Relaxed surfaces of CdAs2O6 (P-31m)

Miller indices refer to the conventional cell with roughly a = 4.8 Å, c = 4.9 Å. A slab's termination, or an adsorbate's site, needn't be the most stable one. Unless it was free, the lattice is the bulk crystal's, which may come from another functional.

A (10-11) slab with CO added as an adsorbate (12 As, 1 C, 6 Cd and 37 O atoms), relaxed in r2SCAN with the first 18 atoms held:
56
Lattice="2.4226 6.4537 0 -9.6905 0 0 0 0 22.8782" pbc="T T F"
O -5.787 0.102 5.962
O -0.942 0.102 5.963
O -6.778 2.58 5.967
O -1.932 2.58 5.967
As -7.168 1.086 6.629
As -2.322 1.086 6.629
O -5.722 5.915 6.615
O -0.877 5.915 6.615
Cd -5.033 3.668 6.992
Cd -0.186 3.668 6.992
O -8.8 1.637 7.266
O -3.954 1.638 7.266
As -9.67 0.01 7.461
As -4.824 0.01 7.46
O -7.87 4.771 7.881
O -3.024 4.771 7.881
O -6.316 0.938 8.167
O -1.47 0.938 8.167
O -5.771 3.765 9.146
O -0.927 3.755 9.137
O -6.628 6.322 9.193
O -1.783 6.32 9.19
As -7.283 4.672 9.632
As -2.437 4.669 9.626
O -8.194 3.106 9.938
O -3.352 3.109 9.944
Cd -7.275 1.001 10.188
Cd -2.428 1.002 10.179
O -3.936 5.348 10.434
O 0.906 5.344 10.428
As -0.005 3.777 10.742
As -4.852 3.788 10.751
O -5.495 2.131 11.18
O -0.65 2.122 11.176
O -6.366 4.69 11.25
O -1.515 4.69 11.23
O -8.223 1.051 12.216
O -3.37 1.062 12.202
O -4.259 3.677 12.497
O 0.584 3.677 12.482
As -4.866 1.974 12.9
As -0.025 1.992 12.906
O -5.73 0.352 13.073
O -0.896 0.374 13.106
Cd -7.072 4.793 13.434
Cd -2.254 4.789 13.37
As -7.354 0.921 13.748
As -2.521 0.925 13.741
O -6.382 2.511 13.77
O -1.551 2.548 13.761
O -8.753 1.904 14.407
O -3.908 1.891 14.406
O -0.493 5.886 14.417
O -5.285 5.906 14.463
C 1.586 4.502 15.588
O 1.18 4.36 16.624

A (10-11) slab with H2O added as an adsorbate (12 As, 6 Cd, 2 H and 37 O atoms), relaxed in r2SCAN with the first 18 atoms held:
57
Lattice="2.4226 6.4537 0 -9.6905 0 0 0 0 22.8782" pbc="T T F"
O -5.787 0.102 5.962
O -0.942 0.102 5.963
O -6.778 2.58 5.967
O -1.932 2.58 5.967
As -7.168 1.086 6.629
As -2.322 1.086 6.629
O -5.722 5.915 6.615
O -0.877 5.915 6.615
Cd -5.033 3.668 6.992
Cd -0.186 3.668 6.992
O -8.8 1.637 7.266
O -3.954 1.638 7.266
As -9.67 0.01 7.461
As -4.824 0.01 7.46
O -7.87 4.771 7.881
O -3.024 4.771 7.881
O -6.316 0.938 8.167
O -1.47 0.938 8.167
O -0.911 3.746 9.148
O -5.768 3.762 9.119
O -6.632 6.321 9.192
O -1.767 6.314 9.186
As -7.281 4.666 9.624
As -2.42 4.666 9.615
O -3.336 3.103 9.919
O -8.188 3.096 9.959
Cd -7.3 0.98 10.232
Cd -2.422 0.994 10.197
O -3.923 5.342 10.416
O 0.916 5.335 10.447
As -4.838 3.78 10.711
As 0.002 3.766 10.766
O -5.481 2.117 11.128
O -0.654 2.119 11.213
O -6.344 4.691 11.211
O -1.509 4.692 11.23
O -3.402 1.068 12.229
O -8.241 1.053 12.292
O -4.241 3.671 12.45
O 0.568 3.681 12.523
As -4.916 2.006 12.863
As -0.019 1.972 12.951
O -5.768 0.378 13.116
O -0.935 0.363 13.153
Cd -7.081 4.806 13.349
Cd -2.263 4.798 13.333
O -6.428 2.603 13.637
As -2.56 0.94 13.769
O -1.58 2.541 13.795
As -7.364 0.925 13.879
O -3.989 1.929 14.419
O -5.393 5.823 14.395
O -8.77 1.905 14.48
O -0.577 5.928 14.471
H -5.416 1.328 15.502
O -6.35 1.101 15.73
H -6.378 0.196 16.073

A (10-11) slab with H2O added as an adsorbate (12 As, 6 Cd, 2 H and 37 O atoms), relaxed in r2SCAN with the first 18 atoms held:
57
Lattice="2.4226 6.4537 0 -9.6905 0 0 0 0 22.8782" pbc="T T F"
O -5.787 0.102 5.962
O -0.942 0.102 5.963
O -6.778 2.58 5.967
O -1.932 2.58 5.967
As -7.168 1.086 6.629
As -2.322 1.086 6.629
O -5.722 5.915 6.615
O -0.877 5.915 6.615
Cd -5.033 3.668 6.992
Cd -0.186 3.668 6.992
O -8.8 1.637 7.266
O -3.954 1.638 7.266
As -9.67 0.01 7.461
As -4.824 0.01 7.46
O -7.87 4.771 7.881
O -3.024 4.771 7.881
O -6.316 0.938 8.167
O -1.47 0.938 8.167
O -5.773 3.751 9.139
O -0.928 3.77 9.143
O -6.626 6.319 9.19
O -1.786 6.323 9.195
As -7.28 4.668 9.626
As -2.442 4.674 9.636
O -8.199 3.112 9.944
O -3.348 3.102 9.937
Cd -7.272 0.998 10.174
Cd -2.433 1.002 10.19
O -3.944 5.339 10.429
O 0.91 5.352 10.43
As -4.85 3.769 10.746
As -0.011 3.795 10.742
O -5.495 2.106 11.171
O -0.642 2.136 11.171
O -6.362 4.685 11.232
O -1.521 4.691 11.252
O -3.375 1.035 12.23
O -8.197 1.074 12.202
O -4.262 3.661 12.477
O 0.577 3.688 12.495
As -4.866 1.988 12.901
As -0.009 1.975 12.886
O -0.867 0.359 13.038
O -5.742 0.378 13.131
Cd -7.137 4.787 13.36
Cd -2.093 4.829 13.495
As -7.36 0.948 13.747
As -2.478 0.934 13.751
O -1.522 2.504 13.771
O -6.386 2.564 13.764
O -8.746 1.914 14.397
O -3.904 1.889 14.413
O -5.381 5.919 14.429
O -0.352 5.928 14.499
H -4.152 4.975 15.117
H -3.587 3.517 15.221
O -3.331 4.456 15.304

A (10-11) slab (12 As, 6 Cd and 36 O atoms), relaxed in r2SCAN with the first 18 atoms held:
54
Lattice="2.4226 6.4537 0 -9.6905 0 0 0 0 22.8782" pbc="T T F"
O -5.787 0.102 5.962
O -0.942 0.102 5.963
O -6.778 2.58 5.967
O -1.932 2.58 5.967
As -7.168 1.086 6.629
As -2.322 1.086 6.629
O -5.722 5.915 6.615
O -0.877 5.915 6.615
Cd -5.033 3.668 6.992
Cd -0.186 3.668 6.992
O -8.8 1.637 7.266
O -3.954 1.638 7.266
As -9.67 0.01 7.461
As -4.824 0.01 7.46
O -7.87 4.771 7.881
O -3.024 4.771 7.881
O -6.316 0.938 8.167
O -1.47 0.938 8.167
O -5.769 3.757 9.141
O -0.923 3.758 9.141
O -6.626 6.32 9.189
O -1.782 6.32 9.19
As -7.279 4.67 9.627
As -2.434 4.67 9.627
O -8.194 3.106 9.944
O -3.348 3.107 9.943
Cd -7.274 0.999 10.189
Cd -2.43 0.999 10.19
O -3.934 5.346 10.432
O 0.912 5.346 10.431
As -4.848 3.782 10.749
As -0.003 3.783 10.748
O -5.499 2.131 11.186
O -0.656 2.134 11.188
O -6.359 4.695 11.234
O -1.513 4.696 11.234
O -8.234 1.063 12.209
O -3.39 1.061 12.211
O -4.258 3.683 12.494
O 0.587 3.684 12.495
As -4.881 1.992 12.917
As -0.035 1.992 12.916
O -5.75 0.362 13.112
O -0.905 0.364 13.11
Cd -7.096 4.786 13.384
Cd -2.245 4.79 13.385
As -7.383 0.913 13.747
As -2.536 0.917 13.749
O -6.406 2.54 13.76
O -1.558 2.542 13.763
O -8.762 1.899 14.414
O -3.918 1.9 14.415
O -5.351 5.873 14.409
O -0.502 5.877 14.413
